Relaxed structures: F-43m GaAs(100) on P-3m1 Ba3MgNb2O9(01-11)

6 cells of GaAs(100) on 2 of Ba3MgNb2O9(01-11), with [010] along [2-1-10]; the film is strained by +2.1% and +2.0% in the plane and −1.9% along its normal. The learned potential PET-MAD placed the film on the substrate, for up to three pairs of terminations. DFT then relaxed up to 6 Å on each side of the interface, with the rest of the substrate held and the rest of the film rigid, and the same atoms of each slab alone.

The interface (48 As, 30 Ba, 48 Ga, 10 Mg, 20 Nb and 90 O atoms), relaxed in r2SCAN+rVV10:
246
Lattice="5.7618 0 0 0 17.3101 0 0 0 56" pbc="T T F"
O 5.761 8.629 7.583
O 2.88 17.284 7.583
O 5.761 2.832 7.719
O 2.881 5.715 7.729
O 2.88 11.487 7.719
O 0 14.37 7.729
Ba 2.885 2.678 7.758
Ba 0.005 5.959 7.751
Ba 2.886 8.606 7.788
Ba 0.004 11.333 7.758
Ba 2.886 14.614 7.751
Ba 0.005 17.261 7.788
Nb 0.002 2.818 9.645
Nb 2.883 11.473 9.645
O 1.397 1.469 9.709
O 4.365 1.47 9.709
O 1.425 4.285 9.696
O 4.331 4.281 9.697
Nb 2.883 5.786 9.705
O 1.478 7.128 9.699
O 4.286 7.128 9.698
Mg 0.001 8.635 9.681
O 1.484 10.125 9.709
O 4.278 10.124 9.709
O 1.45 12.936 9.697
O 4.306 12.94 9.696
Nb 0.002 14.441 9.705
O 1.405 15.783 9.698
O 4.359 15.783 9.699
Mg 2.882 17.29 9.681
O 2.881 5.702 11.676
O 0 14.357 11.676
O 0 2.853 11.76
Ba 2.884 2.869 11.777
Ba 0.002 5.744 11.767
O -0.001 8.639 11.825
Ba 2.882 8.611 11.759
Ba 0.003 11.524 11.777
O 2.881 11.508 11.76
Ba 2.883 14.399 11.767
Ba 0.001 17.266 11.759
O 2.88 17.294 11.825
Nb 0 8.554 13.745
Nb 2.881 17.209 13.745
O 1.441 1.414 13.796
O 4.321 1.414 13.796
Nb 0 2.929 13.847
O 1.401 4.245 13.785
O 4.36 4.245 13.785
Mg 2.881 5.741 13.796
O 1.401 7.238 13.806
O 4.36 7.238 13.806
O 1.441 10.069 13.796
O 4.321 10.069 13.796
Nb 2.881 11.584 13.847
O 1.48 12.9 13.785
O 4.282 12.9 13.785
Mg 0 14.396 13.796
O 1.48 15.893 13.806
O 4.282 15.893 13.806
O 0 2.845 15.768
Ba 2.881 2.86 15.834
Ba 0 5.746 15.835
O 0 8.63 15.834
Ba 2.881 8.63 15.834
Ba 0 11.515 15.834
O 2.881 11.5 15.768
Ba 2.881 14.401 15.835
Ba 0 17.285 15.834
O 2.881 17.285 15.834
O 2.881 5.761 15.9
O 0 14.416 15.9
Nb 2.881 5.677 17.822
Nb 0 14.332 17.822
Nb 2.881 0.052 17.924
O 1.48 1.368 17.862
O 4.282 1.368 17.862
Mg 0 2.865 17.873
O 1.48 4.361 17.884
O 4.282 4.361 17.884
O 1.441 7.192 17.873
O 4.321 7.192 17.873
Nb 0 8.707 17.924
O 1.401 10.023 17.862
O 4.36 10.023 17.862
Mg 2.881 11.52 17.873
O 1.401 13.016 17.884
O 4.36 13.016 17.884
O 1.441 15.847 17.873
O 4.321 15.847 17.873
O 0 8.623 19.846
O 2.881 17.278 19.846
Ba 2.881 2.869 19.912
Ba 0 5.754 19.912
O 2.881 5.754 19.912
Ba 2.881 8.638 19.911
Ba 0 11.524 19.912
O 0 14.409 19.912
Ba 2.881 14.409 19.912
Ba 0 17.293 19.911
O 0 2.884 19.977
O 2.881 11.539 19.977
Nb 0.004 2.813 21.878
O 1.429 4.304 21.929
O 1.472 7.139 21.939
O 1.484 10.146 21.936
O 4.282 10.144 21.938
Nb 2.889 11.453 21.89
O 1.445 12.975 21.949
O 1.404 15.806 21.912
O 4.369 15.805 21.941
Mg 2.882 17.296 21.944
O 1.399 1.492 21.957
O 4.369 1.493 22.017
O 4.323 4.305 21.951
Nb 2.874 5.839 22.007
O 4.276 7.14 21.973
Mg 5.755 8.654 21.957
O 4.321 12.973 21.983
Nb 0.01 14.482 22.002
O 2.83 5.681 23.916
O 0.05 14.45 23.922
O 0.071 2.916 24.03
Ba 2.854 2.901 24.016
Ba 5.761 5.741 24.034
O 0.022 8.759 24.05
Ba 0.049 11.51 24.041
O 2.858 11.47 24.001
Ba 2.885 14.447 24.02
Ba 0.036 17.273 24.011
Ba 2.823 8.672 24.054
O 2.798 17.287 24.069
O 4.304 7.245 25.815
O 4.33 12.943 25.832
O 4.324 1.441 25.876
O 1.323 7.27 25.945
Nb 5.656 8.493 25.94
O 1.56 12.905 25.941
O 1.422 1.451 25.977
Nb 5.688 2.852 26.009
O 4.418 4.221 25.956
Mg 2.901 5.812 25.988
O 4.284 10.108 25.986
Nb 3.005 11.692 26.002
Mg 5.759 14.357 25.988
O 4.242 15.959 25.961
Nb 2.961 17.306 25.96
O 1.437 4.269 26.203
O 1.421 10.098 26.203
O 1.446 15.92 26.208
Ga 1.461 4.336 28.094
Ga 1.419 10.099 28.073
Ga 1.399 15.881 28.103
As 3.023 0.162 28.805
As 5.599 2.744 28.806
As 3.04 5.945 28.784
As 5.595 8.502 28.806
As 3.011 11.698 28.806
As 5.577 14.273 28.784
Ga 1.432 1.445 30.211
Ga 4.284 4.352 30.212
Ga 1.442 7.198 30.21
Ga 4.316 10.101 30.206
Ga 1.409 13.023 30.207
Ga 4.326 15.865 30.213
As 5.757 0.004 31.608
As 2.86 2.897 31.607
As 5.753 5.768 31.606
As 2.86 8.671 31.601
As 5.76 11.543 31.599
As 2.866 14.441 31.607
Ga 4.31 1.451 32.981
Ga 1.427 4.336 32.993
Ga 4.309 7.223 32.978
Ga 1.429 10.106 32.99
Ga 4.312 12.988 32.979
Ga 1.431 15.876 32.993
As 2.87 0.008 34.371
As 5.751 2.893 34.371
As 2.87 5.778 34.371
As 5.751 8.663 34.371
As 2.87 11.548 34.371
As 5.751 14.433 34.371
Ga 1.43 1.45 35.757
Ga 4.311 4.335 35.757
Ga 1.43 7.22 35.757
Ga 4.311 10.105 35.757
Ga 1.43 12.99 35.757
Ga 4.311 15.875 35.757
As 5.751 0.008 37.142
As 2.87 2.893 37.142
As 5.751 5.778 37.142
As 2.87 8.663 37.142
As 5.751 11.548 37.142
As 2.87 14.433 37.142
Ga 4.311 1.45 38.528
Ga 1.43 4.335 38.528
Ga 4.311 7.22 38.528
Ga 1.43 10.105 38.528
Ga 4.311 12.99 38.528
Ga 1.43 15.875 38.528
As 2.87 0.008 39.913
As 5.751 2.893 39.913
As 2.87 5.778 39.913
As 5.751 8.663 39.913
As 2.87 11.548 39.913
As 5.751 14.433 39.913
Ga 1.43 1.45 41.299
Ga 4.311 4.335 41.299
Ga 1.43 7.22 41.299
Ga 4.311 10.105 41.299
Ga 1.43 12.99 41.299
Ga 4.311 15.875 41.299
As 5.751 0.008 42.685
As 2.87 2.893 42.685
As 5.751 5.778 42.685
As 2.87 8.663 42.685
As 5.751 11.548 42.685
As 2.87 14.433 42.685
Ga 4.311 1.45 44.07
Ga 1.43 4.335 44.07
Ga 4.311 7.22 44.07
Ga 1.43 10.105 44.07
Ga 4.311 12.99 44.07
Ga 1.43 15.875 44.07
As 2.87 0.008 45.448
As 5.752 2.895 45.445
As 2.87 5.778 45.448
As 5.752 8.665 45.445
As 2.87 11.548 45.448
As 5.752 14.435 45.445
Ga 1.427 1.45 46.869
Ga 4.307 4.331 46.867
Ga 1.427 7.22 46.869
Ga 4.307 10.101 46.867
Ga 1.427 12.99 46.869
Ga 4.307 15.871 46.867
As 2.685 3.073 48.349
As 0.164 5.597 48.347
As 2.685 8.843 48.349
As 0.164 11.367 48.347
As 2.685 14.613 48.349
As 0.164 17.137 48.347
Ga 4.3 1.445 48.429
Ga 4.3 7.215 48.429
Ga 4.3 12.985 48.429

The strained slab of F-43m GaAs(100) alone (48 As and 48 Ga atoms), relaxed in r2SCAN+rVV10:
96
Lattice="5.7618 0 0 0 17.3101 0 0 0 33.6" pbc="T T F"
Ga 1.435 4.332 6.848
Ga 1.434 10.102 6.849
Ga 1.434 15.873 6.849
As 3.054 0.184 6.973
As 5.577 2.712 6.972
As 3.054 5.953 6.972
As 5.577 8.482 6.973
As 3.053 11.723 6.973
As 5.577 14.252 6.973
Ga 1.434 1.448 8.467
Ga 4.315 4.332 8.468
Ga 1.434 7.217 8.467
Ga 4.314 10.102 8.468
Ga 1.434 12.987 8.468
Ga 4.315 15.872 8.468
As 5.753 0.007 9.879
As 2.877 2.887 9.88
As 5.753 5.777 9.879
As 2.877 8.656 9.88
As 5.753 11.547 9.88
As 2.877 14.427 9.88
Ga 4.315 1.446 11.264
Ga 1.434 4.331 11.26
Ga 4.315 7.216 11.264
Ga 1.434 10.101 11.26
Ga 4.315 12.986 11.264
Ga 1.434 15.871 11.26
As 2.875 0.003 12.647
As 5.756 2.888 12.647
As 2.875 5.773 12.647
As 5.756 8.658 12.647
As 2.875 11.543 12.647
As 5.756 14.428 12.647
Ga 1.434 1.446 14.033
Ga 4.315 4.331 14.033
Ga 1.434 7.216 14.033
Ga 4.315 10.101 14.033
Ga 1.434 12.986 14.033
Ga 4.315 15.871 14.033
As 5.756 0.003 15.418
As 2.875 2.888 15.418
As 5.756 5.773 15.418
As 2.875 8.658 15.418
As 5.756 11.543 15.418
As 2.875 14.428 15.418
Ga 4.315 1.446 16.804
Ga 1.434 4.331 16.804
Ga 4.315 7.216 16.804
Ga 1.434 10.101 16.804
Ga 4.315 12.986 16.804
Ga 1.434 15.871 16.804
As 2.875 0.003 18.189
As 5.756 2.888 18.189
As 2.875 5.773 18.189
As 5.756 8.658 18.189
As 2.875 11.543 18.189
As 5.756 14.428 18.189
Ga 1.434 1.446 19.575
Ga 4.315 4.331 19.575
Ga 1.434 7.216 19.575
Ga 4.315 10.101 19.575
Ga 1.434 12.986 19.575
Ga 4.315 15.871 19.575
As 5.756 0.003 20.961
As 2.875 2.888 20.961
As 5.756 5.773 20.961
As 2.875 8.658 20.961
As 5.756 11.543 20.961
As 2.875 14.428 20.961
Ga 4.315 1.446 22.346
Ga 1.434 4.331 22.346
Ga 4.315 7.216 22.346
Ga 1.434 10.101 22.346
Ga 4.315 12.986 22.346
Ga 1.434 15.871 22.346
As 2.874 0.004 23.724
As 5.756 2.89 23.721
As 2.874 5.774 23.724
As 5.756 8.661 23.721
As 2.874 11.544 23.724
As 5.756 14.431 23.721
Ga 1.431 1.446 25.145
Ga 4.311 4.327 25.142
Ga 1.431 7.215 25.145
Ga 4.311 10.097 25.142
Ga 1.431 12.985 25.145
Ga 4.311 15.867 25.142
As 2.689 3.069 26.625
As 0.168 5.592 26.623
As 2.689 8.839 26.625
As 0.168 11.362 26.623
As 2.689 14.609 26.625
As 0.168 17.132 26.623
Ga 4.304 1.441 26.704
Ga 4.304 7.211 26.704
Ga 4.304 12.981 26.704

The interface (48 As, 30 Ba, 48 Ga, 10 Mg, 20 Nb and 90 O atoms), relaxed in r2SCAN+rVV10:
246
Lattice="5.7618 0 0 0 17.3101 0 0 0 56" pbc="T T F"
O 1.377 1.495 7.575
O 4.388 1.495 7.576
O 1.434 4.282 7.566
O 4.33 4.282 7.574
O 1.501 7.085 7.583
O 4.263 7.087 7.581
Mg 0.001 8.623 7.585
O 1.507 10.15 7.576
O 4.258 10.15 7.575
O 1.449 12.937 7.574
O 4.315 12.937 7.566
O 1.382 15.742 7.581
O 4.382 15.74 7.583
Mg 2.882 17.278 7.585
Nb 0.003 2.79 7.677
Nb 2.883 5.791 7.695
Nb 2.883 11.445 7.677
Nb 0.002 14.446 7.695
Ba 2.883 2.836 9.522
Ba 0.002 5.759 9.508
Ba 2.881 8.603 9.51
Ba 0.003 11.491 9.522
Ba 2.883 14.414 9.508
Ba 0 17.258 9.51
O 0.002 2.853 9.585
O 2.881 5.711 9.564
O 2.883 11.508 9.585
O 0 14.366 9.564
O 0.001 8.642 9.665
O 2.882 17.297 9.665
O 1.435 1.417 11.647
O 4.33 1.419 11.645
O 1.397 4.232 11.638
O 4.365 4.232 11.639
Nb 5.761 8.548 11.582
O 1.449 10.074 11.645
O 4.315 10.072 11.647
O 1.484 12.887 11.639
O 4.278 12.887 11.638
Nb 2.88 17.203 11.582
Nb 5.761 2.922 11.732
Mg 2.88 5.739 11.652
O 1.398 7.24 11.664
O 4.363 7.24 11.662
Nb 2.88 11.577 11.732
Mg 5.761 14.394 11.652
O 1.482 15.895 11.662
O 4.279 15.895 11.664
O 0 2.845 13.623
O 2.881 11.5 13.623
Ba 2.881 2.86 13.689
Ba 0 5.746 13.69
O 0 8.63 13.689
Ba 2.881 8.63 13.689
Ba 0 11.515 13.689
Ba 2.881 14.401 13.69
Ba 0 17.285 13.689
O 2.881 17.285 13.689
O 2.881 5.761 13.755
O 0 14.416 13.755
O 1.48 1.368 15.717
O 4.282 1.368 15.717
Mg 0 2.865 15.728
O 1.48 4.361 15.738
O 4.282 4.361 15.738
Nb 2.881 5.677 15.677
O 1.441 7.192 15.728
O 4.321 7.192 15.728
O 1.401 10.023 15.717
O 4.36 10.023 15.717
Mg 2.881 11.52 15.728
O 1.401 13.016 15.738
O 4.36 13.016 15.738
Nb 0 14.332 15.677
O 1.441 15.847 15.728
O 4.321 15.847 15.728
Nb 2.881 0.052 15.779
Nb 0 8.707 15.779
O 0 8.623 17.7
O 2.881 17.278 17.7
O 0 2.884 17.832
Ba 2.881 2.869 17.767
Ba 0 5.754 17.766
O 2.881 5.754 17.766
Ba 2.881 8.638 17.766
Ba 0 11.524 17.767
O 2.881 11.539 17.832
O 0 14.409 17.766
Ba 2.881 14.409 17.766
Ba 0 17.293 17.766
O 1.401 1.484 19.816
O 4.36 1.484 19.816
Nb 0 2.8 19.754
O 1.441 4.315 19.805
O 4.321 4.315 19.805
O 1.48 7.146 19.794
O 4.282 7.146 19.794
Mg 0 8.643 19.805
O 1.48 10.139 19.816
O 4.282 10.139 19.816
Nb 2.881 11.455 19.754
O 1.441 12.97 19.805
O 4.321 12.97 19.805
O 1.401 15.801 19.794
O 4.36 15.801 19.794
Mg 2.881 17.298 19.805
Nb 2.881 5.83 19.856
Nb 0 14.485 19.856
Ba 2.884 2.831 21.84
O 2.888 5.742 21.775
Ba 0 5.77 21.849
Ba 2.88 8.663 21.835
O 2.881 11.525 21.831
Ba 5.761 11.56 21.838
O 5.761 14.399 21.778
O 2.883 0.036 21.919
O 5.75 2.873 21.864
O 5.753 8.687 21.911
Ba 2.882 14.433 21.856
Ba 0.007 17.266 21.853
O 1.388 4.229 23.831
Nb -0.001 8.619 23.81
O 1.394 1.452 23.897
O 4.36 1.452 23.896
Nb 0.009 2.903 23.874
O 4.394 4.244 23.897
Mg 2.888 5.752 23.881
O 1.384 7.296 23.863
O 4.382 7.282 23.873
O 1.423 10.093 23.902
O 4.336 10.088 23.924
O 1.469 12.932 23.915
O 4.292 12.93 23.893
Mg 0.006 14.404 23.913
O 1.474 15.884 23.912
Nb 2.892 17.215 23.921
Nb 2.88 11.604 23.975
O 4.308 15.889 23.956
O 2.837 0.108 25.788
O 2.774 5.762 25.833
O 2.885 11.527 25.818
Ba 2.895 3.107 25.912
Ba 0.074 5.769 25.868
Ba 2.897 8.369 25.917
Ba 5.76 11.548 25.924
Ba 2.89 14.43 25.925
Ba 0.029 17.263 25.912
O 0.029 2.884 26.041
O 5.759 8.65 26.067
O 0.013 14.4 26.164
Ga 0.025 2.863 27.993
Ga 0.012 8.643 27.988
Ga 0.018 14.4 28.033
As 4.197 1.269 28.752
As 1.602 4.451 28.793
As 4.215 7.032 28.788
As 1.614 10.22 28.761
As 4.191 12.811 28.807
As 1.617 15.985 28.802
Ga 2.9 2.853 30.234
Ga 2.908 8.629 30.229
Ga 0.024 11.505 30.239
Ga 0.027 17.296 30.235
Ga 0.022 5.744 30.253
Ga 2.903 14.398 30.258
As 1.466 1.416 31.63
As 4.339 4.297 31.625
As 1.471 7.187 31.625
As 4.345 10.067 31.626
As 1.46 12.951 31.632
As 4.351 15.847 31.627
Ga 0.024 2.86 33.009
Ga 2.905 5.743 33.009
Ga 0.025 8.626 33.008
Ga 2.906 11.512 33.008
Ga 0.024 14.399 33.01
Ga 2.906 17.281 33.009
As 4.345 1.415 34.394
As 1.464 4.3 34.394
As 4.345 7.185 34.394
As 1.464 10.07 34.394
As 4.345 12.956 34.394
As 1.464 15.84 34.394
Ga 2.905 2.858 35.78
Ga 0.024 5.743 35.78
Ga 2.905 8.628 35.78
Ga 0.024 11.513 35.78
Ga 2.905 14.398 35.78
Ga 0.024 17.283 35.78
As 1.464 1.415 37.165
As 4.345 4.3 37.165
As 1.464 7.185 37.165
As 4.345 10.07 37.165
As 1.464 12.956 37.165
As 4.345 15.84 37.165
Ga 0.024 2.858 38.551
Ga 2.905 5.743 38.551
Ga 0.024 8.628 38.551
Ga 2.905 11.513 38.551
Ga 0.024 14.398 38.551
Ga 2.905 17.283 38.551
As 4.345 1.415 39.937
As 1.464 4.3 39.937
As 4.345 7.185 39.937
As 1.464 10.07 39.937
As 4.345 12.956 39.937
As 1.464 15.84 39.937
Ga 2.905 2.858 41.322
Ga 0.024 5.743 41.322
Ga 2.905 8.628 41.322
Ga 0.024 11.513 41.322
Ga 2.905 14.398 41.322
Ga 0.024 17.283 41.322
As 1.464 1.415 42.708
As 4.345 4.3 42.708
As 1.464 7.185 42.708
As 4.345 10.07 42.708
As 1.464 12.956 42.708
As 4.345 15.84 42.708
Ga 0.024 2.858 44.093
Ga 2.905 5.743 44.093
Ga 0.024 8.628 44.093
Ga 2.905 11.513 44.093
Ga 0.024 14.398 44.093
Ga 2.905 17.283 44.093
As 4.346 1.418 45.468
As 1.464 4.301 45.471
As 4.346 7.188 45.468
As 1.464 10.071 45.471
As 4.346 12.958 45.468
As 1.464 15.841 45.471
Ga 2.901 2.854 46.89
Ga 0.021 5.743 46.892
Ga 2.901 8.624 46.89
Ga 0.021 11.513 46.892
Ga 2.901 14.394 46.89
Ga 0.021 17.283 46.892
As 1.279 1.596 48.372
As 4.52 4.119 48.37
As 1.279 7.366 48.372
As 4.52 9.889 48.37
As 1.279 13.136 48.372
As 4.52 15.659 48.37
Ga 2.894 5.738 48.452
Ga 2.894 11.508 48.452
Ga 2.894 17.278 48.452

The interface (48 As, 30 Ba, 48 Ga, 10 Mg, 20 Nb and 90 O atoms), relaxed in r2SCAN+rVV10:
246
Lattice="5.7618 0 0 0 17.3101 0 0 0 57.6" pbc="T T F"
O 1.377 1.495 7
O 4.388 1.495 7
O 1.434 4.282 6.99
O 4.33 4.282 6.998
O 1.501 7.085 7.007
O 4.263 7.087 7.005
Mg 0.001 8.623 7.009
O 1.507 10.15 7
O 4.258 10.15 7
O 1.449 12.937 6.998
O 4.315 12.937 6.99
O 1.382 15.742 7.005
O 4.382 15.74 7.007
Mg 2.882 17.278 7.009
Nb 0.003 2.79 7.101
Nb 2.883 5.791 7.119
Nb 2.883 11.445 7.101
Nb 0.002 14.446 7.119
Ba 2.883 2.836 8.946
Ba 0.002 5.759 8.932
Ba 2.881 8.603 8.934
Ba 0.003 11.491 8.946
Ba 2.883 14.414 8.932
Ba 0 17.258 8.934
O 0.002 2.853 9.009
O 2.881 5.711 8.988
O 2.883 11.508 9.009
O 0 14.366 8.988
O 0.001 8.642 9.089
O 2.882 17.297 9.089
Nb 5.761 8.548 11.006
Nb 2.88 17.203 11.006
O 1.435 1.417 11.071
O 4.33 1.419 11.069
O 1.397 4.232 11.062
O 4.365 4.232 11.063
Mg 2.88 5.739 11.076
O 1.398 7.24 11.088
O 4.363 7.24 11.086
O 1.449 10.074 11.069
O 4.315 10.072 11.071
O 1.484 12.887 11.063
O 4.278 12.887 11.062
Mg 5.761 14.394 11.076
O 1.482 15.895 11.086
O 4.279 15.895 11.088
Nb 5.761 2.922 11.156
Nb 2.88 11.577 11.156
O 0 2.845 13.047
O 2.881 11.5 13.047
Ba 2.881 2.86 13.113
Ba 0 5.746 13.114
O 0 8.63 13.113
Ba 2.881 8.63 13.113
Ba 0 11.515 13.113
Ba 2.881 14.401 13.114
Ba 0 17.285 13.113
O 2.881 17.285 13.113
O 2.881 5.761 13.179
O 0 14.416 13.179
O 1.48 1.368 15.141
O 4.282 1.368 15.141
Nb 2.881 5.677 15.101
O 1.401 10.023 15.141
O 4.36 10.023 15.141
Nb 0 14.332 15.101
Nb 2.881 0.052 15.203
Mg 0 2.865 15.152
O 1.48 4.361 15.162
O 4.282 4.361 15.162
O 1.441 7.192 15.152
O 4.321 7.192 15.152
Nb 0 8.707 15.203
Mg 2.881 11.52 15.152
O 1.401 13.016 15.162
O 4.36 13.016 15.162
O 1.441 15.847 15.152
O 4.321 15.847 15.152
O 0 8.623 17.124
O 2.881 17.278 17.124
Ba 2.881 2.869 17.191
Ba 0 5.754 17.19
O 2.881 5.754 17.19
Ba 2.881 8.638 17.19
Ba 0 11.524 17.191
O 0 14.409 17.19
Ba 2.881 14.409 17.19
Ba 0 17.293 17.19
O 0 2.884 17.256
O 2.881 11.539 17.256
O 1.401 1.484 19.239
O 4.36 1.484 19.239
Nb 0 2.8 19.178
O 1.441 4.315 19.229
O 4.321 4.315 19.229
O 1.48 7.146 19.218
O 4.282 7.146 19.218
Mg 0 8.643 19.229
O 1.48 10.139 19.239
O 4.282 10.139 19.239
Nb 2.881 11.455 19.178
O 1.441 12.97 19.229
O 4.321 12.97 19.229
O 1.401 15.801 19.218
O 4.36 15.801 19.218
Mg 2.881 17.298 19.229
Nb 2.881 5.83 19.28
Nb 0 14.485 19.28
Ba 2.88 2.848 21.247
O 5.755 2.892 21.233
O 2.885 5.76 21.198
O 0.002 14.4 21.212
Ba 5.761 5.765 21.254
Ba 2.878 8.652 21.261
O 5.76 8.688 21.34
O 2.878 11.53 21.282
Ba 0 11.553 21.272
Ba 2.881 14.444 21.287
Ba 5.757 17.288 21.271
O 2.885 17.275 21.352
O 1.418 1.432 23.238
O 1.4 4.269 23.242
Nb 5.756 8.595 23.245
O 4.339 1.447 23.265
Nb 0.002 2.949 23.291
O 4.367 4.27 23.295
Mg 2.879 5.751 23.344
O 1.389 7.279 23.32
O 4.36 7.276 23.314
O 4.286 12.926 23.344
Mg 5.76 14.424 23.313
Nb 2.872 17.262 23.34
O 1.432 10.1 23.356
O 4.331 10.097 23.358
Nb 2.882 11.595 23.423
O 1.474 12.929 23.373
O 1.47 15.895 23.416
O 4.291 15.905 23.409
O 0.071 2.827 25.195
O 2.873 0.144 25.271
Ba 5.747 0.092 25.317
Ba 0.027 5.742 25.343
O 2.897 11.533 25.314
Ba 2.901 14.479 25.328
Ba 2.871 3.073 25.362
O 2.83 5.755 25.394
Ba 2.883 8.391 25.379
O 5.753 8.637 25.354
Ba 0.009 11.547 25.366
O 5.677 14.293 25.513
As 0.138 14.652 27.319
As 5.738 8.728 27.376
As 5.634 2.937 27.695
Ga 0.635 7.57 29.407
Ga 4.55 9.408 29.427
Ga 0.592 13.354 29.391
Ga 4.559 15.101 29.393
Ga 0.713 1.7 29.499
Ga 4.424 3.791 29.518
As 2.581 14.243 30.547
As 2.591 8.493 30.586
As 5.415 11.418 30.556
As 5.426 17.133 30.586
As 2.587 2.726 30.684
As 5.444 5.674 30.653
Ga 1.179 10.03 31.95
Ga 4.037 1.261 32.048
Ga 1.164 4.237 32.033
Ga 3.996 7.097 32.048
Ga 3.994 12.833 31.995
Ga 1.196 15.745 31.956
As 5.472 2.763 33.391
As 2.589 5.649 33.424
As 5.491 8.555 33.368
As 2.584 11.41 33.41
As 5.478 14.3 33.357
As 2.578 17.169 33.412
Ga 1.148 1.317 34.776
Ga 4.029 4.202 34.776
Ga 1.148 7.087 34.776
Ga 4.029 9.973 34.776
Ga 1.148 12.857 34.776
Ga 4.029 15.742 34.776
As 2.589 2.76 36.162
As 5.47 5.645 36.162
As 2.589 8.53 36.162
As 5.47 11.415 36.162
As 2.589 14.3 36.162
As 5.47 17.185 36.162
Ga 4.029 1.317 37.547
Ga 1.148 4.202 37.547
Ga 4.029 7.087 37.547
Ga 1.148 9.973 37.547
Ga 4.029 12.857 37.547
Ga 1.148 15.742 37.547
As 5.47 2.76 38.933
As 2.589 5.645 38.933
As 5.47 8.53 38.933
As 2.589 11.415 38.933
As 5.47 14.3 38.933
As 2.589 17.185 38.933
Ga 1.148 1.317 40.318
Ga 4.029 4.202 40.318
Ga 1.148 7.087 40.318
Ga 4.029 9.973 40.318
Ga 1.148 12.857 40.318
Ga 4.029 15.742 40.318
As 2.589 2.76 41.704
As 5.47 5.645 41.704
As 2.589 8.53 41.704
As 5.47 11.415 41.704
As 2.589 14.3 41.704
As 5.47 17.185 41.704
Ga 4.029 1.317 43.09
Ga 1.148 4.202 43.09
Ga 4.029 7.087 43.09
Ga 1.148 9.973 43.09
Ga 4.029 12.857 43.09
Ga 1.148 15.742 43.09
As 5.47 2.76 44.475
As 2.589 5.645 44.475
As 5.47 8.53 44.475
As 2.589 11.415 44.475
As 5.47 14.3 44.475
As 2.589 17.185 44.475
Ga 1.131 1.333 45.867
Ga 4.043 4.185 45.86
Ga 1.131 7.103 45.867
Ga 4.043 9.955 45.86
Ga 1.131 12.873 45.867
Ga 4.043 15.725 45.86
As 2.591 2.761 47.273
As 5.467 5.64 47.272
As 2.591 8.531 47.273
As 5.467 11.41 47.272
As 2.591 14.301 47.273
As 5.467 17.18 47.272
Ga 3.661 0.943 48.556
Ga 1.52 4.569 48.559
Ga 3.661 6.713 48.556
Ga 1.52 10.34 48.559
Ga 3.661 12.483 48.556
Ga 1.52 16.11 48.559
As 2.546 5.69 50.332
As 2.546 11.46 50.332
As 2.546 17.23 50.332

The strained slab of F-43m GaAs(100) alone (48 As and 48 Ga atoms), relaxed in r2SCAN+rVV10:
96
Lattice="5.7618 0 0 0 17.3101 0 0 0 35.84" pbc="T T F"
As 5.315 3.18 6.516
As 5.315 8.95 6.517
As 5.315 14.72 6.517
Ga 0.581 2.09 8.287
Ga 4.228 4.209 8.288
Ga 0.581 7.86 8.287
Ga 4.228 9.979 8.288
Ga 0.581 13.63 8.287
Ga 4.228 15.749 8.288
As 5.283 0.268 9.581
As 2.407 3.148 9.583
As 5.283 6.038 9.581
As 2.407 8.918 9.583
As 5.283 11.808 9.581
As 2.407 14.688 9.583
Ga 3.835 1.698 10.993
Ga 0.983 4.611 10.987
Ga 3.835 7.468 10.993
Ga 0.983 10.381 10.987
Ga 3.835 13.238 10.993
Ga 0.983 16.151 10.987
As 2.408 0.268 12.389
As 5.291 3.155 12.371
As 2.408 6.038 12.389
As 5.291 8.925 12.371
As 2.408 11.808 12.389
As 5.291 14.695 12.371
Ga 0.969 1.711 13.763
Ga 3.849 4.596 13.763
Ga 0.969 7.481 13.763
Ga 3.849 10.366 13.763
Ga 0.969 13.251 13.763
Ga 3.849 16.136 13.763
As 5.29 0.269 15.149
As 2.409 3.154 15.149
As 5.29 6.039 15.149
As 2.409 8.924 15.149
As 5.29 11.809 15.149
As 2.409 14.694 15.149
Ga 3.849 1.711 16.534
Ga 0.969 4.596 16.534
Ga 3.849 7.481 16.534
Ga 0.969 10.366 16.534
Ga 3.849 13.251 16.534
Ga 0.969 16.136 16.534
As 2.409 0.269 17.92
As 5.29 3.154 17.92
As 2.409 6.039 17.92
As 5.29 8.924 17.92
As 2.409 11.809 17.92
As 5.29 14.694 17.92
Ga 0.969 1.711 19.305
Ga 3.849 4.596 19.305
Ga 0.969 7.481 19.305
Ga 3.849 10.366 19.305
Ga 0.969 13.251 19.305
Ga 3.849 16.136 19.305
As 5.29 0.269 20.691
As 2.409 3.154 20.691
As 5.29 6.039 20.691
As 2.409 8.924 20.691
As 5.29 11.809 20.691
As 2.409 14.694 20.691
Ga 3.849 1.711 22.076
Ga 0.969 4.596 22.076
Ga 3.849 7.481 22.076
Ga 0.969 10.366 22.076
Ga 3.849 13.251 22.076
Ga 0.969 16.136 22.076
As 2.409 0.269 23.462
As 5.29 3.154 23.462
As 2.409 6.039 23.462
As 5.29 8.924 23.462
As 2.409 11.809 23.462
As 5.29 14.694 23.462
Ga 3.864 4.579 24.846
Ga 3.864 10.349 24.846
Ga 3.864 16.119 24.846
Ga 0.951 1.727 24.854
Ga 0.951 7.497 24.854
Ga 0.951 13.267 24.854
As 5.287 0.263 26.259
As 2.412 3.154 26.26
As 5.287 6.033 26.259
As 2.412 8.924 26.26
As 5.287 11.803 26.259
As 2.412 14.694 26.26
Ga 3.481 1.337 27.542
Ga 1.34 4.963 27.546
Ga 3.481 7.107 27.542
Ga 1.34 10.733 27.546
Ga 3.481 12.877 27.542
Ga 1.34 16.503 27.546
As 2.367 0.314 29.319
As 2.367 6.084 29.319
As 2.367 11.854 29.319
